Relaxed structures: Cmcm Y3Ge4(001) on Pnma CaTiO3(001)

4 cells of Y3Ge4(001) on 2 of CaTiO3(001), with [1-10] along [100]; the film is strained by +0.3% and −4.4% in the plane and +1.8% along its normal. The learned potential PET-MAD placed the film on the substrate, for up to three pairs of terminations. DFT then relaxed up to 6 Å on each side of the interface, with the rest of the substrate held and the rest of the film rigid, and the same atoms of each slab alone.

The interface (28 Ca, 32 Ge, 84 O, 28 Ti and 24 Y atoms), relaxed in r2SCAN+rVV10:
196
Lattice="5.4441 0 0 0 15.2399 0 0 0 46.08" pbc="T T F"
O 1.772 0.066 6.53
O 1.772 3.748 6.531
O 1.772 7.685 6.53
O 1.772 11.368 6.531
O 5.259 5.718 7.005
O 5.259 13.337 7.005
Ca 2.885 5.718 7.23
Ca 2.885 13.338 7.23
Ca 2.925 1.908 7.441
Ca 2.925 9.528 7.441
O 5.277 1.907 7.468
Ti 0.283 3.86 7.458
Ti 0.284 7.574 7.456
O 5.277 9.527 7.468
Ti 0.283 11.48 7.458
Ti 0.284 15.194 7.456
O 3.809 4.017 8.538
O 3.809 7.417 8.539
O 3.809 11.637 8.538
O 3.809 15.037 8.539
O 1.05 4.062 9.086
O 1.051 7.368 9.084
O 1.05 11.682 9.086
O 1.051 14.988 9.084
O 2.573 1.905 9.716
O 2.573 9.525 9.716
Ti 2.793 0.005 10.091
Ti 2.794 3.811 10.093
Ca 5.234 5.717 10.109
Ti 2.793 7.625 10.091
Ti 2.794 11.431 10.093
Ca 5.234 13.337 10.109
Ca 0.244 1.906 10.167
Ca 0.244 9.526 10.167
O 2.837 5.715 10.507
O 2.837 13.335 10.507
O 4.298 0.312 11.241
O 4.297 3.498 11.241
O 4.298 7.932 11.241
O 4.297 11.118 11.241
O 1.579 0.304 11.677
O 1.579 3.506 11.677
O 1.579 7.924 11.677
O 1.579 11.126 11.677
O 0.099 5.715 12.391
O 0.099 13.335 12.391
Ti 0 0 12.799
Ca 2.947 1.905 12.755
Ti 0 3.81 12.799
Ca 2.497 5.715 12.843
Ti 0 7.62 12.799
Ca 2.947 9.525 12.755
Ti 0 11.43 12.799
Ca 2.497 13.335 12.843
O 5.345 1.905 13.207
O 5.345 9.525 13.207
O 3.865 4.114 13.921
O 3.865 7.316 13.921
O 3.865 11.734 13.921
O 3.865 14.936 13.921
O 1.143 4.114 14.359
O 1.143 7.316 14.359
O 1.143 11.734 14.359
O 1.143 14.936 14.359
O 2.623 1.905 15.072
O 2.623 9.525 15.072
Ca 5.219 5.715 15.437
Ca 5.219 13.335 15.437
Ti 2.722 0 15.481
Ca 0.225 1.905 15.525
Ti 2.722 3.81 15.481
Ti 2.722 7.62 15.481
Ca 0.225 9.525 15.525
Ti 2.722 11.43 15.481
O 2.821 5.715 15.889
O 2.821 13.335 15.889
O 4.302 0.304 16.603
O 4.302 3.506 16.603
O 4.302 7.924 16.603
O 4.302 11.126 16.603
O 1.579 0.304 17.04
O 1.579 3.506 17.04
O 1.579 7.924 17.04
O 1.579 11.126 17.04
O 0.099 5.715 17.754
O 0.099 13.335 17.754
Ca 2.947 1.905 18.118
Ca 2.947 9.525 18.118
Ti 0 0 18.162
Ti 0 3.81 18.162
Ca 2.497 5.715 18.206
Ti 0 7.62 18.162
Ti 0 11.43 18.162
Ca 2.497 13.335 18.206
O 5.345 1.905 18.57
O 5.345 9.525 18.57
O 3.868 4.081 19.347
O 3.926 7.322 19.346
O 3.841 11.755 19.288
O 3.845 14.931 19.319
O 1.198 7.304 19.713
O 1.135 4.114 19.778
O 1.153 11.746 19.802
O 1.132 14.939 19.782
O 2.572 1.886 20.531
O 2.625 9.556 20.459
Ca 5.157 13.369 20.7
Ca 0.201 1.98 20.799
Ca 5.229 5.742 20.772
Ca 0.233 9.367 20.79
Ti 2.733 11.419 20.792
Ti 2.67 15.223 20.831
Ti 2.659 3.828 20.875
Ti 2.716 7.629 20.917
O 2.909 5.719 21.317
O 2.874 13.308 21.328
O 4.521 11.179 21.806
O 4.417 0.3 21.908
O 4.302 3.442 22.021
O 4.318 8.06 22.068
O 1.536 7.887 22.331
O 1.579 3.59 22.507
O 1.697 0.127 22.598
O 1.833 11.1 22.738
Ti 0.11 11.517 23.215
O 0.118 5.609 23.26
O 0.139 13.341 23.344
Ti 5.361 0.111 23.405
Ti 5.225 3.707 23.526
Ca 2.489 5.654 23.562
Ti 5.284 7.41 23.607
Ca 2.645 13.431 23.591
Ca 2.651 1.886 23.672
Ca 2.795 9.229 23.837
O 0.176 1.901 23.924
O 3.769 7.28 24.509
O 3.652 3.825 24.641
O 4.794 10.676 24.587
O 3.913 15.112 24.579
O 1.03 8.117 24.838
Y 2.933 3.726 26.733
Y 5.168 11.126 26.679
Y 3.997 15.086 26.719
Ge 1.369 1.149 26.889
Y 1.266 7.574 26.865
Ge 2.52 12.431 26.895
Ge 0.22 4.854 26.961
Ge 3.997 8.578 27.188
Ge 2.847 1.564 28.902
Ge 4.096 12.968 28.855
Y 0.028 2.677 29.03
Ge 1.536 5.35 29
Y 1.276 14.122 28.989
Y 4.12 6.447 29.112
Ge 0.012 9.227 29.059
Y 2.62 10.298 29.114
Ge 1.328 1.008 31.026
Ge 2.653 12.491 31.016
Ge 0.005 4.786 31.061
Ge 4.022 8.626 31.103
Y 2.683 3.67 31.272
Y 1.285 7.501 31.29
Y 5.338 11.333 31.29
Y 4.004 15.127 31.256
Ge 4.994 2.452 32.621
Ge 3.633 6.262 32.621
Ge 2.272 10.072 32.621
Ge 0.91 13.882 32.621
Y 1.85 1.212 33.998
Y 0.489 5.022 33.998
Y 4.572 8.832 33.998
Y 3.211 12.642 33.998
Ge 4.553 0.09 34.216
Ge 3.191 3.9 34.216
Ge 1.83 7.71 34.216
Ge 0.469 11.52 34.216
Y 4.55 2.253 36.203
Y 3.189 6.063 36.203
Y 1.828 9.873 36.203
Y 0.467 13.683 36.203
Ge 1.688 3.319 36.273
Ge 0.327 7.129 36.273
Ge 4.41 10.939 36.273
Ge 3.049 14.749 36.273
Ge 4.55 0.091 38.238
Ge 3.189 3.901 38.238
Ge 1.828 7.711 38.238
Ge 0.467 11.521 38.238
Y 1.811 1.201 38.498
Y 0.45 5.011 38.498
Y 4.533 8.821 38.498
Y 3.172 12.631 38.498
Ge 4.505 2.241 39.588
Ge 3.144 6.051 39.588
Ge 1.783 9.861 39.588
Ge 0.422 13.671 39.588

The strained slab of Cmcm Y3Ge4(001) alone (32 Ge and 24 Y atoms), relaxed in r2SCAN+rVV10:
56
Lattice="5.4441 0 0 0 15.2399 0 0 0 25.92" pbc="T T F"
Y 2.657 3.685 6.643
Y 1.296 7.495 6.643
Y 5.379 11.305 6.643
Y 4.018 15.115 6.643
Ge 1.348 1.048 6.678
Ge 5.431 4.857 6.678
Ge 4.07 8.667 6.678
Ge 2.709 12.477 6.678
Ge 2.797 1.58 8.679
Ge 1.436 5.39 8.679
Ge 0.075 9.2 8.679
Ge 4.158 13.01 8.679
Y 5.405 2.684 8.769
Y 4.044 6.494 8.769
Y 2.683 10.304 8.769
Y 1.322 14.114 8.769
Ge 1.28 1.008 10.777
Ge 5.363 4.818 10.777
Ge 4.002 8.628 10.777
Ge 2.641 12.438 10.777
Y 2.607 3.692 10.977
Y 1.246 7.502 10.977
Y 5.33 11.312 10.977
Y 3.968 15.122 10.977
Ge 4.954 2.448 12.33
Ge 3.593 6.258 12.33
Ge 2.232 10.068 12.33
Ge 0.871 13.878 12.33
Y 1.811 1.209 13.708
Y 0.45 5.019 13.708
Y 4.533 8.829 13.708
Y 3.172 12.639 13.708
Ge 4.513 0.086 13.925
Ge 3.152 3.896 13.925
Ge 1.791 7.706 13.925
Ge 0.43 11.516 13.925
Y 4.511 2.249 15.913
Y 3.15 6.059 15.913
Y 1.789 9.869 15.913
Y 0.428 13.679 15.913
Ge 1.648 3.315 15.983
Ge 0.287 7.125 15.983
Ge 4.37 10.935 15.983
Ge 3.009 14.745 15.983
Ge 4.51 0.088 17.947
Ge 3.149 3.898 17.947
Ge 1.788 7.708 17.947
Ge 0.427 11.518 17.947
Y 1.771 1.198 18.207
Y 0.41 5.008 18.207
Y 4.493 8.818 18.207
Y 3.132 12.628 18.207
Ge 4.466 2.238 19.297
Ge 3.105 6.048 19.297
Ge 1.744 9.858 19.297
Ge 0.383 13.668 19.297

The interface (28 Ca, 32 Ge, 84 O, 28 Ti and 24 Y atoms), relaxed in r2SCAN+rVV10:
196
Lattice="5.4441 0 0 0 15.2399 0 0 0 46.08" pbc="T T F"
O 1.772 0.066 6.942
O 1.772 3.748 6.942
O 1.772 7.685 6.942
O 1.772 11.368 6.942
O 5.259 5.718 7.416
O 5.259 13.337 7.416
Ca 2.885 5.718 7.642
Ca 2.885 13.338 7.642
Ca 2.925 1.908 7.853
O 5.277 1.907 7.88
Ti 0.283 3.86 7.869
Ti 0.284 7.574 7.868
Ca 2.925 9.528 7.853
O 5.277 9.527 7.88
Ti 0.283 11.48 7.869
Ti 0.284 15.194 7.868
O 3.809 4.017 8.95
O 3.809 11.637 8.95
O 3.809 7.417 8.95
O 3.809 15.037 8.95
O 1.05 4.062 9.498
O 1.051 7.368 9.495
O 1.05 11.682 9.498
O 1.051 14.988 9.495
O 2.573 1.905 10.128
O 2.573 9.525 10.128
Ti 2.793 0.005 10.503
Ti 2.794 3.811 10.505
Ca 5.234 5.717 10.521
Ti 2.793 7.625 10.503
Ti 2.794 11.431 10.505
Ca 5.234 13.337 10.521
Ca 0.244 1.906 10.578
Ca 0.244 9.526 10.578
O 2.837 5.715 10.918
O 2.837 13.335 10.918
O 4.298 0.312 11.652
O 4.297 3.498 11.653
O 4.298 7.932 11.652
O 4.297 11.118 11.653
O 1.579 0.304 12.089
O 1.579 3.506 12.089
O 1.579 7.924 12.089
O 1.579 11.126 12.089
O 0.099 5.715 12.803
O 0.099 13.335 12.803
Ti 0 0 13.211
Ca 2.947 1.905 13.167
Ti 0 3.81 13.211
Ti 0 7.62 13.211
Ca 2.947 9.525 13.167
Ti 0 11.43 13.211
Ca 2.497 5.715 13.255
Ca 2.497 13.335 13.255
O 5.345 1.905 13.619
O 5.345 9.525 13.619
O 3.865 4.114 14.333
O 3.865 7.316 14.333
O 3.865 11.734 14.333
O 3.865 14.936 14.333
O 1.143 4.114 14.77
O 1.143 7.316 14.77
O 1.143 11.734 14.77
O 1.143 14.936 14.77
O 2.623 1.905 15.484
O 2.623 9.525 15.484
Ca 5.219 5.715 15.848
Ca 5.219 13.335 15.848
Ti 2.722 0 15.892
Ca 0.225 1.905 15.936
Ti 2.722 3.81 15.892
Ti 2.722 7.62 15.892
Ca 0.225 9.525 15.936
Ti 2.722 11.43 15.892
O 2.821 5.715 16.3
O 2.821 13.335 16.3
O 4.302 0.304 17.014
O 4.302 3.506 17.014
O 4.302 7.924 17.014
O 4.302 11.126 17.014
O 1.579 0.304 17.452
O 1.579 3.506 17.452
O 1.579 7.924 17.452
O 1.579 11.126 17.452
O 0.099 5.715 18.166
O 0.099 13.335 18.166
Ca 2.947 1.905 18.53
Ca 2.947 9.525 18.53
Ti 0 0 18.574
Ti 0 3.81 18.574
Ca 2.497 5.715 18.617
Ti 0 7.62 18.574
Ti 0 11.43 18.574
Ca 2.497 13.335 18.617
O 5.345 1.905 18.982
O 5.345 9.525 18.982
O 3.857 4.085 19.697
O 3.831 7.353 19.701
O 3.864 11.716 19.724
O 3.871 14.932 19.741
O 1.131 4.083 20.149
O 1.092 7.321 20.178
O 1.145 11.731 20.173
O 1.146 14.927 20.208
O 2.604 1.87 20.903
O 2.602 9.52 20.907
Ca 0.225 1.982 21.231
Ca 5.205 5.666 21.205
Ti 2.682 7.604 21.207
Ti 2.69 11.437 21.235
Ca 5.209 13.303 21.188
Ti 2.694 15.22 21.249
Ti 2.717 3.79 21.261
Ca 0.198 9.466 21.258
O 2.839 5.709 21.589
O 2.886 13.319 21.69
O 4.425 0.318 22.4
O 4.319 3.445 22.365
O 4.247 7.916 22.418
O 4.353 11.101 22.414
O 1.578 3.583 22.843
O 1.512 7.875 22.9
O 1.645 11.101 22.902
O 1.802 0.23 23.038
O 0.342 13.306 23.498
O 0.085 5.718 23.559
Ca 2.419 5.761 23.768
Ca 2.865 9.458 23.75
Ti 0.037 15.208 23.805
Ca 2.915 2.05 23.927
Ti 5.433 11.379 23.887
Ti 5.354 3.835 23.998
Ti 5.285 7.575 23.954
Ca 2.677 13.314 23.95
O 0.141 1.879 24.547
O 5.17 9.485 24.513
O 3.715 4.108 24.81
O 3.765 7.292 25.133
O 4.152 11.896 25.111
O 4.344 14.676 25.158
Ge 0.958 4.619 26.482
Y 3.677 5.364 26.617
Y 4.316 9.07 26.63
Ge 2.073 11.257 26.572
Ge 1.134 7.095 26.709
Y 4.886 13.163 26.724
Y 0.65 1.861 26.773
Ge 3.362 0.92 26.86
Ge 1.971 14.36 27.998
Ge 3.385 2.935 28.544
Ge 0.515 10.697 28.538
Ge 4.729 6.908 28.734
Y 0.393 4.222 29.536
Y 3.036 11.783 29.511
Y 4.382 0.312 29.607
Y 1.772 8.019 29.553
Ge 1.628 1.456 29.722
Ge 3.044 5.295 29.841
Ge 4.405 9.151 29.807
Ge 0.289 12.962 29.794
Ge 0.225 2.038 31.817
Y 3.076 3.124 31.817
Ge 1.587 5.848 31.817
Y 4.437 6.934 31.817
Ge 2.948 9.658 31.817
Y 0.354 10.744 31.817
Ge 4.309 13.468 31.817
Y 1.715 14.554 31.817
Ge 1.716 1.486 33.843
Ge 3.077 5.296 33.843
Ge 4.438 9.106 33.843
Ge 0.355 12.916 33.843
Y 4.461 0.363 34.06
Y 0.378 4.173 34.06
Y 1.739 7.983 34.06
Y 3.1 11.793 34.06
Ge 3.522 2.91 35.444
Ge 4.883 6.72 35.444
Ge 0.8 10.53 35.444
Ge 2.161 14.34 35.444
Y 1.216 1.65 36.809
Y 2.577 5.46 36.809
Y 3.938 9.27 36.809
Y 5.299 13.08 36.809
Ge 3.956 0.532 37.042
Ge 5.317 4.342 37.042
Ge 1.234 8.152 37.042
Ge 2.595 11.962 37.042
Ge 5.353 0.017 39.09
Y 3.996 2.678 39.077
Ge 1.27 3.827 39.09
Y 5.357 6.488 39.077
Ge 2.631 7.638 39.09
Y 1.274 10.298 39.077
Ge 3.992 11.447 39.09
Y 2.635 14.108 39.077

The strained slab of Cmcm Y3Ge4(001) alone (32 Ge and 24 Y atoms), relaxed in r2SCAN+rVV10:
56
Lattice="5.4441 0 0 0 15.2399 0 0 0 25.92" pbc="T T F"
Ge 4.029 0.056 6.618
Ge 5.388 3.864 6.617
Ge 1.308 7.675 6.616
Ge 2.669 11.484 6.616
Y 1.238 1.18 7.146
Y 2.599 4.99 7.146
Y 3.961 8.799 7.147
Y 5.322 12.61 7.147
Ge 3.823 2.305 7.892
Ge 5.186 6.115 7.887
Ge 1.104 9.925 7.887
Ge 2.465 13.734 7.886
Y 0.252 3.762 9.794
Y 1.612 7.572 9.794
Y 2.973 11.382 9.794
Y 4.334 15.192 9.794
Ge 1.582 1.101 10.095
Ge 2.943 4.911 10.095
Ge 4.304 8.721 10.095
Ge 0.221 12.531 10.095
Ge 0.097 1.652 12.042
Y 2.947 2.739 12.041
Ge 1.458 5.462 12.042
Y 4.309 6.549 12.041
Ge 2.819 9.272 12.042
Y 0.225 10.359 12.041
Ge 4.18 13.082 12.042
Y 1.587 14.169 12.041
Ge 1.588 1.1 14.067
Ge 2.949 4.91 14.067
Ge 4.31 8.72 14.067
Ge 0.227 12.53 14.067
Y 0.25 3.787 14.284
Y 1.611 7.597 14.284
Y 2.972 11.407 14.284
Y 4.333 15.217 14.284
Ge 3.393 2.525 15.669
Ge 4.754 6.335 15.669
Ge 0.671 10.144 15.669
Ge 2.032 13.954 15.669
Y 1.088 1.264 17.034
Y 2.449 5.074 17.034
Y 3.81 8.884 17.034
Y 5.171 12.694 17.034
Ge 3.827 0.147 17.267
Ge 5.188 3.957 17.267
Ge 1.105 7.767 17.267
Ge 2.466 11.577 17.267
Y 3.867 2.292 19.301
Ge 1.142 3.442 19.314
Y 5.228 6.102 19.301
Ge 2.503 7.252 19.314
Y 1.145 9.912 19.301
Ge 3.864 11.062 19.314
Y 2.506 13.722 19.301
Ge 5.225 14.872 19.314

The interface (28 Ca, 32 Ge, 84 O, 28 Ti and 24 Y atoms), relaxed in r2SCAN+rVV10:
196
Lattice="5.4441 0 0 0 15.2399 0 0 0 46.08" pbc="T T F"
O 1.772 0.066 6.994
O 1.772 3.748 6.995
O 1.772 7.685 6.994
O 1.772 11.368 6.995
O 5.259 5.718 7.469
O 5.259 13.337 7.469
Ca 2.885 5.718 7.694
Ca 2.885 13.338 7.694
Ca 2.925 1.908 7.905
O 5.277 1.907 7.932
Ti 0.283 3.86 7.922
Ti 0.284 7.574 7.92
Ca 2.925 9.528 7.905
O 5.277 9.527 7.932
Ti 0.283 11.48 7.922
Ti 0.284 15.194 7.92
O 3.809 4.017 9.002
O 3.809 7.417 9.002
O 3.809 11.637 9.002
O 3.809 15.037 9.002
O 1.05 4.062 9.55
O 1.051 7.368 9.547
O 1.05 11.682 9.55
O 1.051 14.988 9.547
O 2.573 1.905 10.18
O 2.573 9.525 10.18
Ti 2.793 0.005 10.556
Ca 0.244 1.906 10.63
Ti 2.794 3.811 10.557
Ca 5.234 5.717 10.573
Ti 2.793 7.625 10.556
Ca 0.244 9.526 10.63
Ti 2.794 11.431 10.557
Ca 5.234 13.337 10.573
O 2.837 5.715 10.971
O 2.837 13.335 10.971
O 4.298 0.312 11.704
O 4.297 3.498 11.705
O 4.298 7.932 11.704
O 4.297 11.118 11.705
O 1.579 0.304 12.141
O 1.579 3.506 12.141
O 1.579 7.924 12.141
O 1.579 11.126 12.141
O 0.099 5.715 12.855
O 0.099 13.335 12.855
Ca 2.947 1.905 13.219
Ca 2.947 9.525 13.219
Ti 0 0 13.263
Ti 0 3.81 13.263
Ca 2.497 5.715 13.307
Ti 0 7.62 13.263
Ti 0 11.43 13.263
Ca 2.497 13.335 13.307
O 5.345 1.905 13.671
O 5.345 9.525 13.671
O 3.865 4.114 14.385
O 3.865 7.316 14.385
O 3.865 11.734 14.385
O 3.865 14.936 14.385
O 1.143 4.114 14.823
O 1.143 7.316 14.823
O 1.143 11.734 14.823
O 1.143 14.936 14.823
O 2.623 1.905 15.536
O 2.623 9.525 15.536
Ti 2.722 0 15.945
Ti 2.722 3.81 15.945
Ca 5.219 5.715 15.901
Ti 2.722 7.62 15.945
Ti 2.722 11.43 15.945
Ca 5.219 13.335 15.901
Ca 0.225 1.905 15.989
Ca 0.225 9.525 15.989
O 2.821 5.715 16.353
O 2.821 13.335 16.353
O 4.302 0.304 17.067
O 4.302 3.506 17.067
O 4.302 7.924 17.067
O 4.302 11.126 17.067
O 1.579 0.304 17.504
O 1.579 3.506 17.504
O 1.579 7.924 17.504
O 1.579 11.126 17.504
O 0.099 5.715 18.218
O 0.099 13.335 18.218
Ti 0 0 18.626
Ca 2.947 1.905 18.582
Ti 0 3.81 18.626
Ti 0 7.62 18.626
Ca 2.947 9.525 18.582
Ti 0 11.43 18.626
Ca 2.497 5.715 18.67
Ca 2.497 13.335 18.67
O 5.345 1.905 19.034
O 5.345 9.525 19.034
O 3.838 7.322 19.715
O 3.861 11.713 19.741
O 3.851 14.974 19.729
O 3.869 4.104 19.76
O 1.15 4.083 20.242
O 1.143 7.325 20.218
O 1.13 11.717 20.217
O 1.13 14.969 20.223
O 2.627 9.524 20.933
O 2.646 1.919 21.013
Ca 5.205 5.726 21.217
Ca 0.216 1.856 21.299
Ti 2.722 3.846 21.285
Ti 2.701 7.635 21.268
Ca 0.209 9.633 21.341
Ti 2.695 11.43 21.336
Ca 5.229 13.307 21.29
Ti 2.712 15.209 21.275
O 2.84 13.341 21.638
O 2.858 5.729 21.681
O 4.435 7.819 22.259
O 4.411 0.206 22.385
O 4.423 3.587 22.426
O 4.342 11.246 22.387
O 1.731 0.174 22.947
O 1.64 11.203 22.947
O 1.761 7.917 23.004
O 1.866 3.647 23.051
O 0.323 5.776 23.524
O 0.182 13.321 23.733
Ti 0.138 3.786 23.841
Ti 5.437 7.659 23.758
Ti 0 0.02 23.943
Ca 2.998 1.82 23.858
Ca 2.626 13.394 23.919
Ca 2.674 5.716 23.962
Ti 5.298 11.45 24.014
O 5.312 9.51 24.093
O 0.141 1.914 24.165
Ca 2.862 9.594 24.167
O 3.854 7.359 25.005
O 3.702 11.683 25.023
O 3.965 15.217 25.062
O 4.814 4.295 25.397
Ge 4.859 7.037 26.533
Ge 1.519 14.518 26.524
Ge 2.885 3.053 26.607
Ge 0.728 10.608 26.583
Y 4.268 0.341 27.178
Y 3.216 11.836 27.174
Y 0.219 4.167 27.36
Ge 2.963 5.376 27.732
Y 1.808 8.047 27.667
Ge 4.48 9.197 27.718
Ge 0.359 12.868 27.843
Ge 1.503 1.451 27.855
Y 3.037 3.143 29.75
Ge 0.182 2.02 29.823
Ge 1.571 5.845 29.763
Y 4.439 6.966 29.796
Ge 3.023 9.715 29.807
Y 0.42 10.771 29.813
Ge 4.329 13.494 29.761
Y 1.73 14.555 29.81
Ge 1.75 1.483 31.811
Ge 3.111 5.293 31.811
Ge 4.472 9.103 31.811
Ge 0.389 12.913 31.811
Y 4.495 0.36 32.027
Y 0.411 4.17 32.027
Y 1.772 7.98 32.027
Y 3.134 11.79 32.027
Ge 3.55 2.924 33.397
Ge 4.911 6.734 33.397
Ge 0.828 10.544 33.397
Ge 2.189 14.354 33.397
Y 1.245 1.664 34.773
Y 2.606 5.474 34.773
Y 3.967 9.284 34.773
Y 5.328 13.094 34.773
Ge 3.993 0.544 34.967
Ge 5.354 4.354 34.967
Ge 1.271 8.164 34.967
Ge 2.632 11.974 34.967
Y 4.018 2.693 37
Ge 1.405 3.784 37.05
Y 5.379 6.503 37
Ge 2.767 7.594 37.05
Y 1.296 10.313 37
Ge 4.128 11.404 37.05
Y 2.657 14.123 37
Ge 0.044 15.214 37.05
Ge 4.019 0.511 39.08
Y 1.23 1.684 39.12
Ge 5.38 4.321 39.08
Y 2.591 5.494 39.12
Ge 1.297 8.131 39.08
Y 3.952 9.304 39.12
Ge 2.658 11.941 39.08
Y 5.313 13.114 39.12

The strained slab of Cmcm Y3Ge4(001) alone (32 Ge and 24 Y atoms), relaxed in r2SCAN+rVV10:
56
Lattice="5.4441 0 0 0 15.2399 0 0 0 25.92" pbc="T T F"
Ge 3.059 3.141 6.634
Ge 4.42 6.949 6.634
Ge 0.339 10.759 6.635
Ge 1.699 14.569 6.635
Y 4.421 0.382 7.726
Y 0.338 4.192 7.726
Y 1.699 8.002 7.726
Y 3.06 11.812 7.726
Ge 1.706 1.496 7.96
Ge 3.068 5.306 7.96
Ge 4.428 9.116 7.959
Ge 0.345 12.926 7.959
Ge 0.241 2.063 9.93
Ge 1.602 5.873 9.93
Ge 2.963 9.683 9.93
Ge 4.324 13.493 9.93
Y 3.088 3.146 10.025
Y 4.449 6.956 10.025
Y 0.366 10.766 10.025
Y 1.727 14.576 10.025
Ge 1.721 1.499 11.994
Ge 3.082 5.309 11.994
Ge 4.443 9.119 11.994
Ge 0.36 12.929 11.994
Y 4.466 0.376 12.21
Y 0.383 4.186 12.21
Y 1.744 7.996 12.21
Y 3.105 11.806 12.21
Ge 3.521 2.94 13.58
Ge 4.882 6.75 13.58
Ge 0.799 10.56 13.58
Ge 2.16 14.37 13.58
Y 1.216 1.68 14.956
Y 2.578 5.49 14.956
Y 3.939 9.3 14.956
Y 5.3 13.11 14.956
Ge 3.965 0.56 15.15
Ge 5.326 4.37 15.15
Ge 1.242 8.18 15.15
Ge 2.604 11.99 15.15
Y 3.99 2.709 17.183
Ge 1.377 3.8 17.233
Y 5.351 6.519 17.183
Ge 2.738 7.61 17.233
Y 1.267 10.329 17.183
Ge 4.099 11.42 17.233
Y 2.629 14.139 17.183
Ge 0.016 15.23 17.233
Ge 3.991 0.527 19.263
Y 1.202 1.7 19.303
Ge 5.352 4.337 19.263
Y 2.563 5.51 19.303
Ge 1.269 8.147 19.263
Y 3.924 9.32 19.303
Ge 2.63 11.957 19.263
Y 5.285 13.13 19.303
